Relaxed structures: BaYB12

In BaYB12, one B atom in 24 (site 1 of 3) was replaced by O or Ga. All runs used one cell of 28 atoms, in which the atoms and the lattice relaxed.

BaYB12 (P4/mmm), relaxed in HSE06:
{"group": "P4/mmm", "cell": {"a": 4.16, "c": 8.331}, "sites": [["B", "2h", 0.5, 0.5, 0.1046], ["B", "2h", 0.5, 0.5, 0.4021], ["B", "8t", 0.2017, 0.5, 0.2561], ["Ba", "1a", 0, 0, 0], ["Y", "1b", 0, 0, 0.5]]}

BaYB12 (P4/mmm), relaxed in HSE12s+SOC:
{"group": "P4/mmm", "cell": {"a": 4.156, "c": 8.322}, "sites": [["B", "2h", 0.5, 0.5, 0.1047], ["B", "2h", 0.5, 0.5, 0.4022], ["B", "8t", 0.2017, 0.5, 0.2561], ["Ba", "1a", 0, 0, 0], ["Y", "1b", 0, 0, 0.5]]}

O substituting for B (site 1 of 3) in BaYB12 (P4/mmm), 1 in 24, relaxed in r2SCAN:
{"group": "I4mm", "cell": {"a": 5.835, "c": 17.641}, "sites": [["B", "2a", 0, 0, 0.2156], ["B", "2a", 0, 0, 0.3075], ["B", "2a", 0, 0, 0.449], ["B", "2a", 0, 0, 0.5565], ["B", "2a", 0, 0, 0.6996], ["B", "2a", 0, 0, 0.7927], ["B", "2a", 0, 0, 0.9301], ["B", "8c", 0.1491, 0.1491, 0.1452], ["B", "8c", 0.1496, 0.1496, 0.3742], ["B", "8c", 0.1507, 0.1507, 0.863], ["B", "8c", 0.1519, 0.1519, 0.631], ["Ba", "4b", 0, 0.5, 0.0033], ["O", "2a", 0, 0, 0.0061], ["Y", "4b", 0, 0.5, 0.2414]]}

O substituting for B (site 1 of 3) in BaYB12 (P4/mmm), 1 in 24, relaxed in PBEsol:
{"group": "I4mm", "cell": {"a": 5.813, "c": 17.477}, "sites": [["B", "2a", 0, 0, 0.2151], ["B", "2a", 0, 0, 0.3075], ["B", "2a", 0, 0, 0.4501], ["B", "2a", 0, 0, 0.5552], ["B", "2a", 0, 0, 0.6993], ["B", "2a", 0, 0, 0.793], ["B", "2a", 0, 0, 0.9315], ["B", "8c", 0.1495, 0.1495, 0.1446], ["B", "8c", 0.1496, 0.1496, 0.3749], ["B", "8c", 0.1509, 0.1509, 0.8636], ["B", "8c", 0.1519, 0.1519, 0.63], ["Ba", "4b", 0, 0.5, 0.0031], ["O", "2a", 0, 0, 0.0086], ["Y", "4b", 0, 0.5, 0.2407]]}

O substituting for B (site 1 of 3) in BaYB12 (P4/mmm), 1 in 24, relaxed in HSE06:
{"group": "I4mm", "cell": {"a": 5.822, "c": 17.596}, "sites": [["B", "2a", 0, 0, 0.2157], ["B", "2a", 0, 0, 0.3078], ["B", "2a", 0, 0, 0.4493], ["B", "2a", 0, 0, 0.5562], ["B", "2a", 0, 0, 0.6993], ["B", "2a", 0, 0, 0.7928], ["B", "2a", 0, 0, 0.9304], ["B", "8c", 0.1491, 0.1491, 0.1452], ["B", "8c", 0.1494, 0.1494, 0.3744], ["B", "8c", 0.1505, 0.1505, 0.8631], ["B", "8c", 0.1518, 0.1518, 0.6308], ["Ba", "4b", 0, 0.5, 0.0031], ["O", "2a", 0, 0, 0.0064], ["Y", "4b", 0, 0.5, 0.2409]]}

O substituting for B (site 1 of 3) in BaYB12 (P4/mmm), 1 in 24, relaxed in HSE12s+SOC:
{"group": "I4mm", "cell": {"a": 5.815, "c": 17.583}, "sites": [["B", "2a", 0, 0, 0.2157], ["B", "2a", 0, 0, 0.3078], ["B", "2a", 0, 0, 0.4492], ["B", "2a", 0, 0, 0.5563], ["B", "2a", 0, 0, 0.6994], ["B", "2a", 0, 0, 0.7928], ["B", "2a", 0, 0, 0.9304], ["B", "8c", 0.1491, 0.1491, 0.1452], ["B", "8c", 0.1494, 0.1494, 0.3743], ["B", "8c", 0.1504, 0.1504, 0.8631], ["B", "8c", 0.1517, 0.1517, 0.6308], ["Ba", "4b", 0, 0.5, 0.0032], ["O", "2a", 0, 0, 0.006], ["Y", "4b", 0, 0.5, 0.2412]]}

Ga substituting for B (site 1 of 3) in BaYB12 (P4/mmm), 1 in 24, relaxed in r2SCAN:
{"group": "I4mm", "cell": {"a": 5.941, "c": 17.27}, "sites": [["B", "2a", 0, 0, 0.2068], ["B", "2a", 0, 0, 0.3018], ["B", "2a", 0, 0, 0.4476], ["B", "2a", 0, 0, 0.5546], ["B", "2a", 0, 0, 0.7002], ["B", "2a", 0, 0, 0.794], ["B", "2a", 0, 0, 0.9324], ["B", "8c", 0.1482, 0.1482, 0.6314], ["B", "8c", 0.1488, 0.1488, 0.3715], ["B", "8c", 0.1504, 0.1504, 0.865], ["B", "8c", 0.1535, 0.1535, 0.1385], ["Ba", "4b", 0, 0.5, 0.498], ["Ga", "2a", 0, 0, 0.0449], ["Y", "4b", 0, 0.5, 0.2482]]}

Ga substituting for B (site 1 of 3) in BaYB12 (P4/mmm), 1 in 24, relaxed in PBEsol:
{"group": "I4mm", "cell": {"a": 5.912, "c": 17.189}, "sites": [["B", "2a", 0, 0, 0.2071], ["B", "2a", 0, 0, 0.3022], ["B", "2a", 0, 0, 0.4483], ["B", "2a", 0, 0, 0.5539], ["B", "2a", 0, 0, 0.6999], ["B", "2a", 0, 0, 0.7938], ["B", "2a", 0, 0, 0.9324], ["B", "8c", 0.1485, 0.1485, 0.6309], ["B", "8c", 0.149, 0.149, 0.372], ["B", "8c", 0.1507, 0.1507, 0.8649], ["B", "8c", 0.1535, 0.1535, 0.1388], ["Ba", "4b", 0, 0.5, 0.4977], ["Ga", "2a", 0, 0, 0.0446], ["Y", "4b", 0, 0.5, 0.248]]}

Ga substituting for B (site 1 of 3) in BaYB12 (P4/mmm), 1 in 24, relaxed in HSE06:
{"group": "I4mm", "cell": {"a": 5.927, "c": 17.244}, "sites": [["B", "2a", 0, 0, 0.2069], ["B", "2a", 0, 0, 0.3021], ["B", "2a", 0, 0, 0.4478], ["B", "2a", 0, 0, 0.5545], ["B", "2a", 0, 0, 0.6999], ["B", "2a", 0, 0, 0.7939], ["B", "2a", 0, 0, 0.9321], ["B", "8c", 0.1481, 0.1481, 0.6313], ["B", "8c", 0.1487, 0.1487, 0.3717], ["B", "8c", 0.1503, 0.1503, 0.8649], ["B", "8c", 0.1533, 0.1533, 0.1386], ["Ba", "4b", 0, 0.5, 0.4979], ["Ga", "2a", 0, 0, 0.0447], ["Y", "4b", 0, 0.5, 0.2481]]}

Ga substituting for B (site 1 of 3) in BaYB12 (P4/mmm), 1 in 24, relaxed in HSE12s+SOC:
{"group": "I4mm", "cell": {"a": 5.921, "c": 17.23}, "sites": [["B", "2a", 0, 0, 0.207], ["B", "2a", 0, 0, 0.3021], ["B", "2a", 0, 0, 0.4477], ["B", "2a", 0, 0, 0.5546], ["B", "2a", 0, 0, 0.6999], ["B", "2a", 0, 0, 0.7939], ["B", "2a", 0, 0, 0.932], ["B", "8c", 0.1481, 0.1481, 0.6314], ["B", "8c", 0.1487, 0.1487, 0.3716], ["B", "8c", 0.1502, 0.1502, 0.8649], ["B", "8c", 0.1533, 0.1533, 0.1386], ["Ba", "4b", 0, 0.5, 0.4979], ["Ga", "2a", 0, 0, 0.0448], ["Y", "4b", 0, 0.5, 0.2482]]}
